Relaxed point defects in Sn3N4 (Fd-3m)

Each is one defect in a periodic cell, named by the atoms that it adds and removes. Nearby atoms may have rearranged, and its site needn't be the most stable one. Unless it was free, the lattice is the bulk crystal's, which may come from another functional.

One interstitial H atom (HN8Sn6), relaxed in r2SCAN with the lattice free:
15
Lattice="-4.4846 0.0275 -4.4847 0.0711 -4.7215 -4.526 -4.5963 -0.0007 4.5962" pbc="T T T"
Sn -2.356 -2.361 -4.491
N -2.373 -4.592 -4.263
N -4.516 -2.501 -4.341
Sn -8.156 -3.798 -3.385
H -7.302 -1.744 -2.53
N -4.438 -4.592 -2.198
Sn -4.667 -2.361 -2.181
N -2.414 -2.288 -2.239
Sn -2.25 -4.358 -2.075
N -6.895 -2.59 -2.124
N -4.762 -0.179 -2.028
Sn -1.157 -1.087 -0.982
N -4.763 -2.299 0.008
N -6.799 -0.179 0.01
Sn -4.596 -0.085 0.175
